Relaxed crystal structures

W2Os2Al11 (P-1), relaxed in r2SCAN:
{"group": "P-1", "cell": {"a": 5.066, "b": 9.022, "c": 5.188, "alpha": 92.24, "beta": 97.32, "gamma": 104.69}, "sites": [["Os", "2i", 0.3854, 0.1277, 0.335], ["W", "2i", 0.8338, 0.3945, 0.7303], ["Al", "1a", 0, 0, 0], ["Al", "2i", 0.5245, 0.1262, 0.8493], ["Al", "2i", 0.9036, 0.1257, 0.5144], ["Al", "2i", 0.3095, 0.3789, 0.5385], ["Al", "2i", 0.7712, 0.3491, 0.2169], ["Al", "2i", 0.2579, 0.3517, 0.0286]]}

W2Os2Al11 (P-1), relaxed in r2SCAN:
{"group": "P-1", "cell": {"a": 5.154, "b": 9.015, "c": 5.172, "alpha": 89.74, "beta": 99.97, "gamma": 104.57}, "sites": [["W", "2i", 0.3968, 0.1273, 0.3477], ["Os", "2i", 0.8536, 0.4011, 0.721], ["Al", "1a", 0, 0, 0], ["Al", "2i", 0.5486, 0.1351, 0.8675], ["Al", "2i", 0.9183, 0.1335, 0.5081], ["Al", "2i", 0.3284, 0.3775, 0.569], ["Al", "2i", 0.7367, 0.3676, 0.2018], ["Al", "2i", 0.1876, 0.3235, 0.0609]]}

W2Re2Al11 (P-1), relaxed in r2SCAN:
{"group": "P-1", "cell": {"a": 5.261, "b": 9.088, "c": 5.099, "alpha": 89.17, "beta": 99.95, "gamma": 106.31}, "sites": [["Re", "2i", 0.3907, 0.1337, 0.3362], ["W", "2i", 0.8684, 0.4102, 0.6811], ["Al", "1a", 0, 0, 0], ["Al", "2i", 0.5464, 0.1229, 0.8512], ["Al", "2i", 0.9007, 0.1285, 0.4904], ["Al", "2i", 0.3427, 0.3703, 0.5919], ["Al", "2i", 0.6821, 0.3728, 0.1455], ["Al", "2i", 0.1498, 0.3205, 0.0783]]}

W2Mn2Al11 (P-1), relaxed in r2SCAN:
{"group": "P-1", "cell": {"a": 5.22, "b": 8.95, "c": 5.034, "alpha": 89.38, "beta": 99.9, "gamma": 106.44}, "sites": [["Mn", "2i", 0.3864, 0.1322, 0.3351], ["W", "2i", 0.8664, 0.4094, 0.6833], ["Al", "1a", 0, 0, 0], ["Al", "2i", 0.5368, 0.1183, 0.8401], ["Al", "2i", 0.8888, 0.1238, 0.4833], ["Al", "2i", 0.3411, 0.3659, 0.5921], ["Al", "2i", 0.677, 0.3674, 0.1506], ["Al", "2i", 0.1472, 0.3147, 0.0795]]}

W2Re2Al11 (P-1), relaxed in r2SCAN:
{"group": "P-1", "cell": {"a": 5.169, "b": 9.035, "c": 5.163, "alpha": 89.79, "beta": 99.37, "gamma": 103.8}, "sites": [["W", "2i", 0.4023, 0.119, 0.3567], ["Re", "2i", 0.8514, 0.4055, 0.7252], ["Al", "1a", 0, 0, 0], ["Al", "2i", 0.5546, 0.1395, 0.876], ["Al", "2i", 0.9276, 0.1388, 0.5139], ["Al", "2i", 0.3315, 0.3775, 0.5688], ["Al", "2i", 0.7296, 0.3679, 0.2054], ["Al", "2i", 0.1856, 0.3197, 0.061]]}

W2Ru2Al11 (P-1), relaxed in PBE:
{"group": "P-1", "cell": {"a": 5.153, "b": 9.018, "c": 5.211, "alpha": 91.71, "beta": 98.12, "gamma": 104.83}, "sites": [["Ru", "2i", 0.386, 0.1284, 0.3365], ["W", "2i", 0.8397, 0.3957, 0.7274], ["Al", "1a", 0, 0, 0], ["Al", "2i", 0.5215, 0.1253, 0.845], ["Al", "2i", 0.9003, 0.1251, 0.5101], ["Al", "2i", 0.3141, 0.3787, 0.5509], ["Al", "2i", 0.7594, 0.3501, 0.2124], ["Al", "2i", 0.2372, 0.3423, 0.0411]]}

W2Tc2Al11 (P-1), relaxed in r2SCAN:
{"group": "P-1", "cell": {"a": 5.258, "b": 9.08, "c": 5.092, "alpha": 89.18, "beta": 99.9, "gamma": 106.31}, "sites": [["Tc", "2i", 0.3899, 0.1334, 0.336], ["W", "2i", 0.8687, 0.4107, 0.6814], ["Al", "1a", 0, 0, 0], ["Al", "2i", 0.5444, 0.1221, 0.8484], ["Al", "2i", 0.8971, 0.1279, 0.488], ["Al", "2i", 0.3426, 0.3694, 0.5925], ["Al", "2i", 0.6807, 0.3716, 0.1466], ["Al", "2i", 0.1484, 0.3192, 0.0788]]}

W3Al10Si2 (Cm), relaxed in PBE:
{"group": "Cm", "cell": {"a": 5.252, "b": 17.562, "c": 5.174, "beta": 99.66}, "sites": [["W", "2a", 0, 0, 0], ["W", "4b", 0.3347, 0.1313, 0.3274], ["Si", "2a", 0.1561, 0, 0.5177], ["Si", "2a", 0.5128, 0, 0.1729], ["Al", "4b", 0.645, 0.0778, 0.7138], ["Al", "4b", 0.8214, 0.1189, 0.232], ["Al", "4b", 0.1599, 0.1272, 0.7954], ["Al", "4b", 0.6877, 0.2334, 0.583], ["Al", "4b", 0.026, 0.2523, 0.0653]]}

WAl3 (C2/m), relaxed in r2SCAN:
{"group": "C2/m", "cell": {"a": 16.343, "b": 3.61, "c": 8.299, "beta": 102.09}, "sites": [["W", "4i", 0.0734, 0, 0.1779], ["W", "4i", 0.3063, 0, 0.2727], ["Al", "4i", 0.0643, 0, 0.6769], ["Al", "4i", 0.189, 0, 0.4788], ["Al", "4i", 0.1876, 0, 0.9705], ["Al", "4i", 0.3118, 0, 0.7807], ["Al", "4i", 0.4397, 0, 0.0852], ["Al", "4i", 0.433, 0, 0.5788]]}

NbW2Al8 (C2/m), relaxed in PBE:
{"group": "C2/m", "cell": {"a": 9.287, "b": 3.721, "c": 10.057, "beta": 101.37}, "sites": [["Nb", "2a", 0, 0, 0], ["W", "4i", 0.0914, 0, 0.6492], ["Al", "4i", 0.2713, 0, 0.9089], ["Al", "4i", 0.1875, 0, 0.2749], ["Al", "4i", 0.4582, 0, 0.1827], ["Al", "4i", 0.3673, 0, 0.544]]}

TiW2Al8 (C2/m), relaxed in PBE:
{"group": "C2/m", "cell": {"a": 9.294, "b": 3.71, "c": 10.054, "beta": 101.81}, "sites": [["Ti", "2a", 0, 0, 0], ["W", "4i", 0.0913, 0, 0.6485], ["Al", "4i", 0.2728, 0, 0.9086], ["Al", "4i", 0.1873, 0, 0.2752], ["Al", "4i", 0.4563, 0, 0.1804], ["Al", "4i", 0.3676, 0, 0.5438]]}

TaW2Al8 (C2/m), relaxed in r2SCAN:
{"group": "C2/m", "cell": {"a": 9.209, "b": 3.701, "c": 9.997, "beta": 101.56}, "sites": [["Ta", "2a", 0, 0, 0], ["W", "4i", 0.0925, 0, 0.6489], ["Al", "4i", 0.2716, 0, 0.9091], ["Al", "4i", 0.1867, 0, 0.2745], ["Al", "4i", 0.4578, 0, 0.1835], ["Al", "4i", 0.3671, 0, 0.544]]}

Nb2W2Al11 (C2/m), relaxed in PBE:
{"group": "C2/m", "cell": {"a": 9.329, "b": 3.76, "c": 13.823, "beta": 104.83}, "sites": [["Nb", "4i", 0.9666, 0, 0.1328], ["W", "4i", 0.8989, 0, 0.3906], ["Al", "2b", 0, 0.5, 0], ["Al", "4i", 0.7011, 0, 0.2003], ["Al", "4i", 0.2331, 0, 0.067], ["Al", "4i", 0.1727, 0, 0.3349], ["Al", "4i", 0.4366, 0, 0.2671], ["Al", "4i", 0.6297, 0, 0.4676]]}

Ta2W2Al11 (C2/m), relaxed in r2SCAN:
{"group": "C2/m", "cell": {"a": 9.239, "b": 3.737, "c": 13.759, "beta": 105}, "sites": [["Ta", "4i", 0.9657, 0, 0.133], ["W", "4i", 0.8973, 0, 0.3905], ["Al", "2b", 0, 0.5, 0], ["Al", "4i", 0.7002, 0, 0.2002], ["Al", "4i", 0.2324, 0, 0.0669], ["Al", "4i", 0.1713, 0, 0.3347], ["Al", "4i", 0.4363, 0, 0.268], ["Al", "4i", 0.6301, 0, 0.4677]]}
